Relaxed structures from a DFT study of Ga on W's site in free-standing monolayer 2H-WS2

They can include metastable forms and reference structures, such as a clean host or a free molecule. Learned potentials proposed many of the starting structures, and made any amorphous part.

A slab (GaS162W80, charge +1, net moment 2 μB), relaxed in r2SCAN+rVV10:
243
Lattice="28.5298 0 0 -14.2649 24.7075 0 0 0 19" pbc="T T F"
S 3.176 1.838 7.946
S 6.352 1.838 7.936
S 9.519 1.834 7.937
S 12.685 1.832 7.94
S 15.851 1.832 7.942
S 19.017 1.831 7.94
S 22.192 1.833 7.939
S -1.586 4.645 7.923
S 1.606 4.644 7.923
S 4.769 4.592 7.936
S 7.935 4.582 7.939
S 11.102 4.578 7.94
S 14.269 4.576 7.941
S 17.436 4.576 7.941
S 20.605 4.575 7.943
S 23.774 4.572 7.939
S -3.177 7.34 7.942
S 6.349 7.332 7.938
S 9.517 7.324 7.939
S 12.685 7.32 7.941
S 15.852 7.319 7.942
S 19.02 7.319 7.941
S 22.188 7.323 7.94
S 0.005 7.358 7.939
S 3.184 7.351 7.936
S -4.758 10.074 7.941
S -1.587 10.082 7.939
S 1.59 10.084 7.94
S 4.761 10.08 7.939
S 7.93 10.069 7.94
S 11.099 10.064 7.94
S 14.268 10.062 7.941
S 17.436 10.062 7.941
S 20.604 10.065 7.942
S -6.341 12.811 7.94
S -3.172 12.817 7.941
S -0.001 12.82 7.941
S 3.169 12.818 7.94
S 6.339 12.812 7.94
S 9.51 12.806 7.94
S 12.681 12.804 7.939
S 15.851 12.804 7.94
S 19.02 12.806 7.94
S 7.916 15.545 7.939
S 11.092 15.542 7.937
S 14.264 15.545 7.938
S 17.436 15.547 7.937
S -7.922 15.55 7.939
S -4.754 15.556 7.94
S -1.587 15.559 7.941
S 1.581 15.559 7.942
S 4.749 15.554 7.94
S -9.503 18.288 7.936
S -6.335 18.297 7.938
S -3.169 18.301 7.94
S -0.003 18.302 7.941
S 3.162 18.299 7.941
S 6.324 18.29 7.939
S 9.49 18.274 7.936
S 12.673 18.281 7.935
S 15.85 18.287 7.935
S -11.067 21.02 7.923
S -7.91 21.039 7.938
S -4.748 21.045 7.938
S -1.584 21.047 7.94
S 1.58 21.046 7.941
S 4.74 21.041 7.939
S 7.894 21.024 7.938
S 11.046 20.994 7.922
S 14.262 21.038 7.945
S -12.639 23.769 7.946
S -9.472 23.782 7.924
S -6.324 23.793 7.937
S -3.163 23.793 7.939
S 0 23.793 7.94
S 3.161 23.791 7.941
S 6.319 23.788 7.942
S 9.447 23.759 7.923
S 25.399 1.808 7.962
S 0.01 1.934 7.954
S 12.593 23.731 7.95
W 6.356 0.001 9.498
W 9.52 0.004 9.501
W 12.683 0.002 9.504
W 15.847 0.001 9.505
W 19.007 0.002 9.504
W 22.173 -0.002 9.502
W 7.935 2.749 9.5
W 11.101 2.748 9.503
W 14.267 2.747 9.504
W 17.436 2.747 9.505
W 20.605 2.741 9.504
W 23.784 2.74 9.502
W 1.622 2.848 9.498
W 4.768 2.759 9.498
W -1.573 2.863 9.501
W -3.177 5.506 9.502
W 0.008 5.53 9.5
W 3.188 5.525 9.5
W 6.351 5.502 9.501
W 9.517 5.495 9.502
W 12.685 5.492 9.504
W 15.852 5.49 9.505
W 19.02 5.491 9.505
W 22.194 5.493 9.503
W -4.763 8.246 9.504
W 7.933 8.24 9.503
W 11.1 8.235 9.504
W 14.268 8.234 9.505
W 17.436 8.234 9.505
W 20.604 8.234 9.505
W -1.586 8.258 9.503
W 1.595 8.26 9.502
W 4.767 8.254 9.502
W -6.342 10.983 9.505
W -3.173 10.988 9.505
W 0 10.992 9.504
W 3.174 10.992 9.504
W 6.345 10.985 9.504
W 9.514 10.979 9.504
W 12.683 10.977 9.504
W 15.851 10.976 9.504
W 19.019 10.978 9.504
W -7.925 13.723 9.504
W -4.757 13.728 9.504
W -1.587 13.731 9.505
W 1.584 13.731 9.505
W 4.754 13.727 9.505
W 7.924 13.72 9.504
W 11.095 13.717 9.503
W 14.266 13.717 9.502
W 17.435 13.72 9.503
W -6.339 16.469 9.503
W -3.171 16.472 9.504
W -0.003 16.473 9.505
W 3.166 16.471 9.505
W 6.333 16.463 9.504
W 9.502 16.452 9.502
W 12.675 16.457 9.5
W 15.852 16.461 9.5
W 19.022 16.461 9.501
W -11.088 19.202 9.498
W -7.919 19.208 9.5
W -4.753 19.216 9.502
W -1.586 19.218 9.504
W 1.58 19.216 9.505
W 4.745 19.211 9.504
W 7.909 19.197 9.502
W 11.074 19.184 9.499
W 14.26 19.199 9.497
W -12.634 21.902 9.494
W 9.48 21.935 9.5
W 12.609 21.879 9.496
W -9.498 21.955 9.497
W -6.329 21.962 9.5
W -3.167 21.963 9.503
W -0.002 21.963 9.504
W 3.163 21.961 9.505
W 6.32 21.952 9.503
W 10.999 24.638 9.498
Ga -14.259 24.704 9.487
W -11.02 24.698 9.495
S 3.175 1.835 11.048
S 25.401 1.806 11.038
S 0.011 1.933 11.041
S 14.263 21.04 11.047
S 12.599 23.733 11.037
S -12.644 23.772 11.039
S 6.35 1.837 11.062
S 9.517 1.833 11.065
S 12.683 1.832 11.067
S 15.85 1.832 11.068
S 19.018 1.831 11.069
S 22.194 1.832 11.066
S -1.585 4.644 11.078
S 1.607 4.641 11.076
S 4.768 4.59 11.063
S 7.933 4.58 11.063
S 11.1 4.577 11.066
S 14.268 4.576 11.068
S 17.436 4.576 11.069
S 20.606 4.575 11.065
S 23.776 4.571 11.066
S -3.176 7.339 11.064
S 3.184 7.348 11.066
S 6.348 7.33 11.065
S 9.516 7.323 11.067
S 12.684 7.32 11.068
S 15.852 7.32 11.068
S 19.02 7.319 11.069
S 22.189 7.322 11.069
S 0.005 7.356 11.065
S -4.758 10.073 11.068
S -1.586 10.081 11.069
S 1.59 10.083 11.067
S 4.761 10.078 11.068
S 7.93 10.068 11.067
S 11.099 10.064 11.067
S 14.267 10.063 11.068
S 17.436 10.063 11.068
S 20.604 10.065 11.068
S -6.342 12.812 11.068
S -3.172 12.816 11.068
S -0.001 12.819 11.069
S 3.17 12.817 11.069
S 6.34 12.811 11.068
S 9.511 12.806 11.067
S 12.681 12.805 11.067
S 15.851 12.806 11.066
S 19.02 12.808 11.067
S 7.918 15.545 11.068
S 11.093 15.543 11.066
S 14.265 15.547 11.063
S 17.436 15.549 11.065
S -7.924 15.552 11.066
S -4.756 15.557 11.067
S -1.587 15.559 11.069
S 1.582 15.559 11.069
S 4.75 15.554 11.069
S -9.505 18.29 11.063
S -6.337 18.298 11.066
S -3.171 18.302 11.067
S -0.004 18.303 11.069
S 3.163 18.299 11.069
S 6.326 18.291 11.069
S 9.493 18.276 11.066
S 12.674 18.284 11.063
S 15.849 18.29 11.061
S -11.069 21.022 11.069
S -7.913 21.04 11.06
S -4.75 21.046 11.066
S -1.586 21.048 11.067
S 1.58 21.046 11.068
S 4.742 21.041 11.069
S 7.898 21.025 11.065
S 11.049 20.996 11.074
S -9.475 23.782 11.069
S -6.327 23.794 11.063
S -3.166 23.794 11.066
S -0.001 23.793 11.068
S 3.162 23.792 11.068
S 6.322 23.788 11.064
S 9.451 23.758 11.077

A slab (GaS72W35, net moment 3 μB), relaxed in rev-vdW-DF2:
108
Lattice="19.0394 0 0 -9.5197 16.4886 0 0 0 19" pbc="T T F"
S 3.166 1.829 7.94
S 6.351 1.834 7.924
S 9.52 1.833 7.922
S 12.689 1.833 7.924
S 15.874 1.828 7.942
S 0 1.909 7.946
S -1.594 4.629 7.91
S 1.594 4.629 7.91
S 4.763 4.584 7.923
S 7.934 4.581 7.924
S 11.106 4.581 7.924
S 14.276 4.583 7.924
S -3.176 7.339 7.922
S 0 7.347 7.923
S 3.176 7.339 7.921
S 6.347 7.327 7.922
S 9.52 7.327 7.924
S 12.692 7.328 7.922
S -4.752 10.069 7.921
S -1.584 10.078 7.92
S 1.583 10.078 7.92
S 4.752 10.068 7.921
S 7.931 10.072 7.923
S 11.107 10.072 7.923
S -6.308 12.794 7.909
S -3.158 12.816 7.922
S 0 12.821 7.92
S 3.157 12.815 7.923
S 6.307 12.794 7.91
S 9.519 12.832 7.939
S -7.865 15.533 7.944
S 7.864 15.534 7.945
S -4.714 15.555 7.909
S -1.576 15.57 7.922
S 1.576 15.57 7.922
S 4.713 15.555 7.91
Ga -0.002 0.001 9.505
W 9.519 0.001 9.5
W 7.936 2.748 9.499
W 11.103 2.748 9.5
W -1.608 2.837 9.502
W 1.608 2.836 9.501
W 4.765 2.752 9.5
W 14.274 2.751 9.501
W -3.178 5.514 9.5
W 0 5.521 9.5
W 3.178 5.514 9.5
W 6.348 5.499 9.499
W 9.52 5.496 9.499
W 12.692 5.499 9.5
W -4.761 8.244 9.499
W 4.761 8.244 9.499
W 7.931 8.242 9.499
W 11.108 8.242 9.499
W -1.589 8.254 9.499
W 1.588 8.254 9.499
W -6.334 10.98 9.499
W -3.166 10.987 9.499
W 0 10.993 9.499
W 3.165 10.986 9.5
W 6.333 10.979 9.5
W 9.519 10.986 9.499
W -7.868 13.678 9.499
W -4.74 13.729 9.499
W -1.578 13.737 9.499
W 1.577 13.737 9.5
W 4.738 13.728 9.5
W 7.867 13.678 9.501
W -6.26 16.464 9.499
W -3.156 16.484 9.5
W 3.155 16.484 9.5
W 6.259 16.463 9.501
S 3.167 1.829 11.061
S 6.351 1.834 11.076
S 9.519 1.834 11.077
S 12.688 1.834 11.076
S 15.873 1.828 11.061
S 0 1.913 11.06
S -1.595 4.631 11.091
S 1.595 4.63 11.091
S 4.764 4.584 11.075
S 7.934 4.581 11.074
S 11.105 4.581 11.075
S 14.276 4.584 11.076
S -3.177 7.34 11.078
S 0 7.347 11.077
S 3.176 7.339 11.077
S 6.348 7.327 11.076
S 9.52 7.327 11.074
S 12.691 7.328 11.077
S -4.753 10.069 11.077
S -1.584 10.079 11.078
S 1.583 10.078 11.079
S 4.752 10.068 11.077
S 7.932 10.071 11.075
S 11.107 10.072 11.075
S -6.308 12.794 11.09
S -3.158 12.815 11.076
S -0.001 12.821 11.079
S 3.156 12.815 11.077
S 6.307 12.793 11.09
S 9.519 12.831 11.061
S -7.864 15.533 11.056
S 7.864 15.533 11.059
S -4.714 15.555 11.09
S -1.576 15.57 11.078
S 1.575 15.57 11.078
S 4.712 15.554 11.091

A slab (GaS162W80, net moment 3 μB), relaxed in r2SCAN+rVV10:
243
Lattice="28.5298 0 0 -14.2649 24.7075 0 0 0 19" pbc="T T F"
S 6.351 1.832 7.94
S 9.518 1.831 7.944
S 12.683 1.831 7.947
S 15.847 1.831 7.947
S 19.011 1.832 7.943
S 22.179 1.832 7.94
S -1.594 4.632 7.925
S 1.594 4.632 7.924
S 4.762 4.584 7.939
S 7.931 4.579 7.944
S 11.098 4.577 7.946
S 14.265 4.577 7.947
S 17.431 4.577 7.946
S 20.599 4.579 7.944
S 23.768 4.584 7.94
S -3.178 7.344 7.941
S 3.178 7.344 7.941
S 6.345 7.328 7.944
S 9.513 7.323 7.946
S 12.681 7.321 7.947
S 15.849 7.321 7.947
S 19.017 7.323 7.946
S 22.184 7.327 7.943
S 0 7.351 7.942
S -4.758 10.076 7.945
S -1.586 10.082 7.944
S 1.587 10.082 7.945
S 4.758 10.076 7.945
S 7.927 10.068 7.947
S 11.096 10.065 7.947
S 14.265 10.065 7.947
S 17.434 10.065 7.947
S 20.603 10.068 7.947
S -6.339 12.812 7.947
S -3.169 12.817 7.948
S 0 12.819 7.948
S 3.169 12.817 7.948
S 6.339 12.812 7.947
S 9.509 12.808 7.947
S 12.68 12.807 7.946
S 15.85 12.807 7.946
S 19.021 12.808 7.947
S -7.918 15.549 7.945
S 7.918 15.549 7.945
S 11.092 15.548 7.943
S 14.265 15.55 7.944
S 17.439 15.549 7.944
S -4.75 15.554 7.948
S -1.583 15.558 7.949
S 1.583 15.558 7.949
S 4.75 15.554 7.948
S -9.494 18.284 7.941
S -6.327 18.292 7.945
S -3.163 18.298 7.948
S 0 18.3 7.949
S 3.163 18.298 7.948
S 6.326 18.293 7.944
S 9.493 18.283 7.941
S 12.676 18.292 7.939
S 15.853 18.292 7.939
S -11.051 21.011 7.923
S -7.899 21.032 7.941
S -4.74 21.041 7.945
S -1.58 21.044 7.948
S 1.58 21.044 7.948
S 4.74 21.04 7.944
S 7.898 21.032 7.942
S 11.05 21.011 7.924
S -9.456 23.772 7.923
S -6.316 23.788 7.942
S -3.159 23.79 7.945
S 0 23.791 7.947
S 3.159 23.79 7.945
S 6.315 23.788 7.942
S 9.456 23.772 7.924
S 3.166 1.829 7.953
S 25.364 1.828 7.955
S 0 1.902 7.957
S 14.264 21.051 7.952
S -12.617 23.756 7.954
S 12.616 23.757 7.955
Ga -0.002 0.001 9.499
W 9.524 0 9.507
W 12.684 0 9.51
W 15.846 0 9.51
W 19.006 0.001 9.507
W 7.932 2.746 9.505
W 11.099 2.747 9.509
W 14.265 2.747 9.51
W 17.431 2.747 9.509
W 20.597 2.746 9.505
W -1.605 2.839 9.499
W 1.605 2.839 9.499
W 4.764 2.751 9.5
W 23.766 2.751 9.501
W -3.178 5.516 9.502
W 0 5.522 9.501
W 3.177 5.515 9.502
W 6.344 5.497 9.504
W 9.514 5.493 9.508
W 12.681 5.492 9.51
W 15.849 5.492 9.51
W 19.016 5.493 9.508
W 22.186 5.497 9.505
W -4.763 8.248 9.507
W 4.762 8.248 9.507
W 7.928 8.238 9.509
W 11.097 8.236 9.51
W 14.265 8.236 9.511
W 17.433 8.236 9.51
W 20.602 8.238 9.509
W -1.59 8.256 9.506
W 1.589 8.255 9.506
W -6.342 10.984 9.51
W -3.172 10.989 9.51
W 0 10.991 9.51
W 3.172 10.989 9.51
W 6.342 10.984 9.51
W 9.511 10.98 9.51
W 12.68 10.979 9.51
W 15.85 10.979 9.51
W 19.018 10.98 9.51
W -7.923 13.723 9.51
W -4.754 13.727 9.512
W -1.585 13.73 9.513
W 1.585 13.73 9.513
W 4.754 13.727 9.512
W 7.923 13.723 9.51
W 11.094 13.722 9.509
W 14.265 13.722 9.508
W 17.435 13.722 9.509
W -9.503 16.46 9.507
W -6.334 16.466 9.51
W -3.167 16.47 9.513
W 0 16.472 9.514
W 3.167 16.47 9.513
W 6.334 16.466 9.51
W 9.503 16.459 9.507
W 12.676 16.465 9.504
W 15.853 16.465 9.504
W -11.078 19.199 9.501
W -7.911 19.204 9.505
W -4.747 19.212 9.51
W -1.582 19.215 9.513
W 1.582 19.215 9.513
W 4.746 19.212 9.51
W 7.91 19.203 9.506
W 11.077 19.198 9.502
W 14.265 19.207 9.5
W -12.61 21.899 9.496
W -9.484 21.947 9.5
W 9.482 21.947 9.501
W 12.609 21.899 9.498
W -6.321 21.956 9.506
W -3.162 21.96 9.51
W 0 21.961 9.512
W 3.162 21.96 9.51
W 6.32 21.956 9.506
W -11.004 24.679 9.497
W -7.9 24.702 9.502
W 7.9 24.702 9.502
W 11.004 24.678 9.498
S 3.164 1.827 11.044
S 25.366 1.827 11.044
S 0 1.903 11.041
S 14.264 21.054 11.043
S -12.618 23.757 11.037
S 12.618 23.757 11.04
S 6.347 1.831 11.065
S 9.515 1.831 11.07
S 12.681 1.832 11.073
S 15.848 1.832 11.073
S 19.015 1.832 11.071
S 22.183 1.831 11.065
S -1.593 4.629 11.077
S 1.593 4.629 11.077
S 4.759 4.581 11.065
S 7.927 4.577 11.067
S 11.096 4.577 11.072
S 14.265 4.577 11.073
S 17.433 4.577 11.072
S 20.602 4.577 11.067
S 23.77 4.581 11.065
S -3.177 7.34 11.068
S 0 7.347 11.067
S 3.177 7.339 11.068
S 6.343 7.325 11.07
S 9.512 7.321 11.072
S 12.68 7.321 11.073
S 15.849 7.321 11.073
S 19.018 7.321 11.072
S 22.186 7.324 11.07
S -4.758 10.073 11.073
S -1.586 10.078 11.074
S 1.587 10.077 11.072
S 4.758 10.073 11.073
S 7.927 10.067 11.073
S 11.096 10.065 11.073
S 14.265 10.065 11.073
S 17.434 10.065 11.073
S 20.603 10.067 11.073
S -6.34 12.811 11.075
S -3.17 12.815 11.075
S 0 12.816 11.076
S 3.17 12.815 11.075
S 6.34 12.811 11.075
S 9.51 12.809 11.073
S 12.68 12.809 11.072
S 15.85 12.809 11.072
S 19.019 12.809 11.073
S -7.92 15.55 11.073
S -4.752 15.555 11.075
S -1.584 15.557 11.077
S 1.584 15.557 11.077
S 4.752 15.555 11.075
S 7.92 15.55 11.073
S 11.094 15.552 11.07
S 14.265 15.554 11.067
S 17.437 15.552 11.07
S -9.498 18.287 11.068
S -6.331 18.295 11.072
S -3.166 18.299 11.076
S 0 18.301 11.077
S 3.166 18.299 11.076
S 6.33 18.295 11.074
S 9.497 18.286 11.068
S 12.677 18.295 11.064
S 15.852 18.296 11.064
S -11.054 21.015 11.075
S -7.904 21.035 11.066
S -4.744 21.043 11.072
S -1.582 21.046 11.075
S 1.582 21.046 11.075
S 4.744 21.042 11.074
S 7.902 21.034 11.067
S 11.053 21.013 11.076
S -9.461 23.773 11.076
S -6.321 23.789 11.068
S -3.162 23.792 11.073
S 0 23.792 11.075
S 3.162 23.792 11.073
S 6.32 23.789 11.069
S 9.459 23.773 11.077

A slab (GaS72W35, charge -1, net moment 2 μB), relaxed in rev-vdW-DF2:
108
Lattice="19.0394 0 0 -9.5197 16.4886 0 0 0 19" pbc="T T F"
S 3.192 1.843 7.925
S 6.358 1.834 7.926
S 9.523 1.833 7.924
S 12.694 1.832 7.926
S 15.883 1.821 7.946
S -1.589 4.629 7.91
S 1.596 4.611 7.918
S 4.767 4.59 7.926
S 7.938 4.583 7.925
S 11.11 4.581 7.926
S 14.282 4.582 7.925
S -3.172 7.339 7.924
S 0.003 7.344 7.924
S 3.174 7.336 7.921
S 6.349 7.331 7.924
S 9.523 7.331 7.926
S 12.695 7.33 7.924
S -4.75 10.071 7.923
S -1.583 10.078 7.921
S 1.582 10.076 7.921
S 4.749 10.066 7.922
S 7.934 10.077 7.926
S 11.109 10.077 7.925
S -6.305 12.797 7.909
S -3.158 12.819 7.923
S -0.002 12.82 7.921
S 3.152 12.812 7.923
S 6.299 12.789 7.907
S 9.518 12.844 7.945
S -7.878 15.537 7.949
S 4.706 15.549 7.908
S 7.847 15.523 7.944
S -4.729 15.566 7.918
S -1.579 15.57 7.921
S 1.573 15.568 7.923
S -0.004 1.897 7.95
Ga 0.008 0.004 9.503
W 3.243 0.02 9.501
W 9.518 -0.001 9.5
W 11.108 2.747 9.5
W -1.588 2.837 9.502
W 1.639 2.799 9.502
W 4.773 2.756 9.5
W 7.941 2.75 9.5
W 14.282 2.75 9.501
W -3.173 5.514 9.501
W 0.001 5.52 9.501
W 3.176 5.515 9.5
W 6.353 5.502 9.5
W 9.523 5.498 9.5
W 12.697 5.499 9.5
W -4.757 8.246 9.5
W 4.758 8.243 9.5
W 7.933 8.246 9.5
W 11.111 8.246 9.5
W -1.584 8.254 9.5
W 1.589 8.252 9.5
W -6.331 10.984 9.5
W -3.164 10.989 9.5
W -0.001 10.992 9.5
W 3.163 10.984 9.5
W 6.328 10.979 9.5
W 9.523 10.993 9.5
W -7.857 13.695 9.5
W -4.739 13.729 9.5
W -1.579 13.739 9.5
W 1.574 13.736 9.5
W 4.732 13.724 9.5
W 7.853 13.672 9.5
W -3.156 16.481 9.5
W 3.153 16.479 9.5
W 6.248 16.454 9.5
S 3.193 1.843 11.077
S 6.358 1.834 11.074
S 9.523 1.833 11.076
S 12.694 1.832 11.074
S 15.882 1.821 11.055
S -0.003 1.9 11.055
S -1.59 4.63 11.092
S 1.597 4.611 11.083
S 4.767 4.59 11.074
S 7.938 4.583 11.075
S 11.11 4.581 11.074
S 14.282 4.582 11.076
S -3.173 7.34 11.077
S 0.003 7.345 11.077
S 3.175 7.336 11.079
S 6.349 7.331 11.076
S 9.523 7.331 11.073
S 12.695 7.33 11.076
S -4.75 10.071 11.077
S -1.583 10.078 11.079
S 1.582 10.076 11.079
S 4.749 10.066 11.078
S 7.934 10.077 11.074
S 11.109 10.077 11.075
S -6.305 12.797 11.091
S -3.158 12.819 11.077
S -0.003 12.82 11.079
S 3.152 12.812 11.077
S 6.299 12.79 11.093
S 9.518 12.844 11.054
S -7.876 15.536 11.054
S 4.706 15.549 11.093
S 7.848 15.523 11.056
S -4.728 15.566 11.083
S -1.579 15.57 11.079
S 1.573 15.568 11.078

A slab (GaS162W80, charge -1, net moment 2 μB), relaxed in r2SCAN+rVV10:
243
Lattice="28.5298 0 0 -14.2649 24.7075 0 0 0 19" pbc="T T F"
S 3.195 1.845 7.936
S 6.357 1.832 7.94
S 9.52 1.831 7.937
S 12.684 1.831 7.937
S 15.849 1.83 7.937
S 19.015 1.829 7.937
S 22.186 1.828 7.939
S -1.586 4.627 7.925
S 1.599 4.609 7.932
S 4.765 4.59 7.94
S 7.932 4.58 7.938
S 11.1 4.578 7.938
S 14.267 4.577 7.938
S 17.436 4.576 7.938
S 20.605 4.575 7.939
S 23.776 4.577 7.939
S -3.172 7.338 7.938
S 0.005 7.344 7.938
S 3.177 7.34 7.935
S 6.346 7.329 7.937
S 9.514 7.324 7.938
S 12.683 7.323 7.938
S 15.852 7.322 7.938
S 19.021 7.321 7.938
S 22.19 7.323 7.938
S -4.755 10.073 7.937
S -1.584 10.078 7.937
S 1.587 10.079 7.936
S 4.757 10.075 7.937
S 7.928 10.069 7.937
S 11.097 10.068 7.938
S 14.267 10.067 7.938
S 17.436 10.067 7.938
S 20.606 10.067 7.938
S -6.338 12.812 7.937
S -3.169 12.815 7.937
S 0 12.817 7.936
S 3.169 12.815 7.936
S 6.338 12.811 7.937
S 9.51 12.811 7.937
S 12.681 12.812 7.938
S 15.851 12.812 7.938
S 19.021 12.811 7.938
S 7.916 15.548 7.936
S -7.919 15.553 7.937
S -4.751 15.555 7.937
S -1.585 15.557 7.936
S 1.581 15.556 7.936
S 4.748 15.553 7.936
S 11.092 15.553 7.937
S 14.265 15.557 7.939
S 17.438 15.556 7.937
S -9.496 18.291 7.938
S -6.329 18.297 7.935
S -3.165 18.299 7.936
S -0.002 18.299 7.936
S 3.16 18.296 7.936
S 6.323 18.29 7.936
S 9.489 18.282 7.936
S 12.676 18.299 7.939
S 15.852 18.302 7.938
S -11.05 21.02 7.924
S -7.902 21.04 7.938
S -4.742 21.042 7.936
S -1.582 21.044 7.936
S 1.578 21.043 7.936
S 4.736 21.038 7.936
S 7.89 21.027 7.937
S 11.038 21.006 7.922
S -9.474 23.787 7.931
S -6.32 23.789 7.935
S -3.161 23.79 7.937
S -0.001 23.791 7.937
S 3.158 23.789 7.936
S 6.313 23.785 7.937
S 9.447 23.764 7.922
S 25.376 1.819 7.961
S -0.001 1.887 7.963
S 14.263 21.067 7.96
S 12.598 23.745 7.963
S -12.63 23.763 7.962
Ga 0.033 0.019 9.503
W 3.244 0.027 9.501
W 9.523 -0.001 9.5
W 12.684 0 9.5
W 15.845 -0.001 9.5
W 7.938 2.749 9.5
W 11.102 2.747 9.5
W 14.267 2.746 9.5
W 17.433 2.746 9.5
W 20.601 2.743 9.5
W 23.773 2.745 9.501
W -1.583 2.836 9.502
W 1.645 2.796 9.502
W 4.772 2.755 9.5
W -3.171 5.511 9.501
W 0.004 5.518 9.501
W 3.175 5.517 9.5
W 6.35 5.5 9.5
W 9.516 5.494 9.5
W 12.684 5.493 9.5
W 15.852 5.492 9.5
W 19.02 5.491 9.5
W 22.191 5.493 9.5
W -4.758 8.246 9.5
W 4.76 8.248 9.5
W 7.93 8.241 9.5
W 11.099 8.238 9.5
W 14.267 8.237 9.5
W 17.436 8.237 9.5
W 20.606 8.237 9.5
W -1.584 8.253 9.5
W 1.592 8.255 9.5
W -6.34 10.984 9.5
W -3.17 10.988 9.5
W 0.001 10.991 9.5
W 3.172 10.99 9.5
W 6.342 10.985 9.5
W 9.512 10.982 9.5
W 12.682 10.982 9.5
W 15.852 10.982 9.5
W 19.021 10.982 9.5
W -7.922 13.725 9.5
W -4.753 13.727 9.5
W -1.585 13.729 9.5
W 1.584 13.729 9.5
W 4.752 13.726 9.5
W 7.922 13.722 9.5
W 11.094 13.725 9.5
W 14.266 13.726 9.5
W 17.436 13.726 9.5
W -9.502 16.464 9.5
W -6.334 16.468 9.5
W -3.167 16.47 9.5
W -0.002 16.471 9.5
W 3.164 16.468 9.5
W 6.33 16.463 9.5
W 9.499 16.458 9.5
W 12.675 16.469 9.5
W 15.853 16.472 9.5
W -11.078 19.205 9.5
W -7.909 19.209 9.5
W -4.747 19.213 9.5
W -1.583 19.214 9.5
W 1.579 19.213 9.5
W 4.741 19.209 9.5
W 7.903 19.199 9.5
W 11.069 19.196 9.5
W 14.264 19.215 9.5
W -12.6 21.919 9.5
W 9.47 21.939 9.5
W 12.59 21.895 9.5
W -9.484 21.952 9.5
W -6.32 21.959 9.5
W -3.162 21.959 9.5
W -0.002 21.96 9.5
W 3.158 21.958 9.5
W 6.313 21.952 9.5
W -7.9 24.698 9.5
W 4.738 24.705 9.5
W 7.894 24.696 9.5
W 10.992 24.664 9.5
S 25.376 1.818 11.041
S 0 1.89 11.042
S 14.262 21.067 11.04
S 12.598 23.745 11.037
S -12.629 23.763 11.04
S 3.196 1.845 11.065
S 6.358 1.832 11.06
S 9.52 1.831 11.063
S 12.684 1.831 11.063
S 15.849 1.83 11.063
S 19.015 1.829 11.063
S 22.185 1.828 11.062
S -1.586 4.628 11.077
S 1.599 4.61 11.07
S 4.765 4.59 11.061
S 7.933 4.58 11.062
S 11.1 4.578 11.062
S 14.267 4.577 11.063
S 17.436 4.576 11.063
S 20.605 4.575 11.061
S 23.776 4.577 11.062
S -3.172 7.339 11.063
S 0.005 7.345 11.063
S 3.177 7.34 11.065
S 6.346 7.329 11.063
S 9.514 7.324 11.062
S 12.683 7.323 11.063
S 15.852 7.322 11.063
S 19.021 7.321 11.062
S 22.19 7.323 11.062
S -4.755 10.073 11.063
S -1.584 10.078 11.063
S 1.587 10.079 11.064
S 4.757 10.075 11.064
S 7.928 10.069 11.063
S 11.097 10.068 11.063
S 14.267 10.067 11.063
S 17.436 10.067 11.063
S 20.606 10.067 11.062
S -6.338 12.812 11.063
S -3.169 12.815 11.064
S 0 12.817 11.064
S 3.169 12.815 11.064
S 6.338 12.811 11.064
S 9.51 12.811 11.063
S 12.681 12.812 11.063
S 15.851 12.812 11.062
S 19.021 12.811 11.062
S 7.916 15.548 11.064
S -7.919 15.553 11.063
S -4.751 15.555 11.064
S -1.585 15.557 11.064
S 1.581 15.556 11.064
S 4.748 15.553 11.064
S 11.092 15.553 11.063
S 14.265 15.557 11.061
S 17.437 15.556 11.063
S -9.496 18.291 11.063
S -6.329 18.297 11.065
S -3.165 18.299 11.064
S -0.002 18.299 11.064
S 3.16 18.296 11.064
S 6.323 18.29 11.065
S 9.489 18.282 11.064
S 12.676 18.299 11.061
S 15.852 18.302 11.062
S -11.05 21.02 11.076
S -7.902 21.04 11.062
S -4.742 21.042 11.064
S -1.582 21.044 11.064
S 1.578 21.043 11.064
S 4.736 21.038 11.065
S 7.89 21.027 11.064
S 11.039 21.007 11.078
S -9.473 23.787 11.069
S -6.32 23.789 11.065
S -3.161 23.79 11.064
S -0.001 23.791 11.064
S 3.158 23.789 11.064
S 6.312 23.785 11.064
S 9.447 23.764 11.078
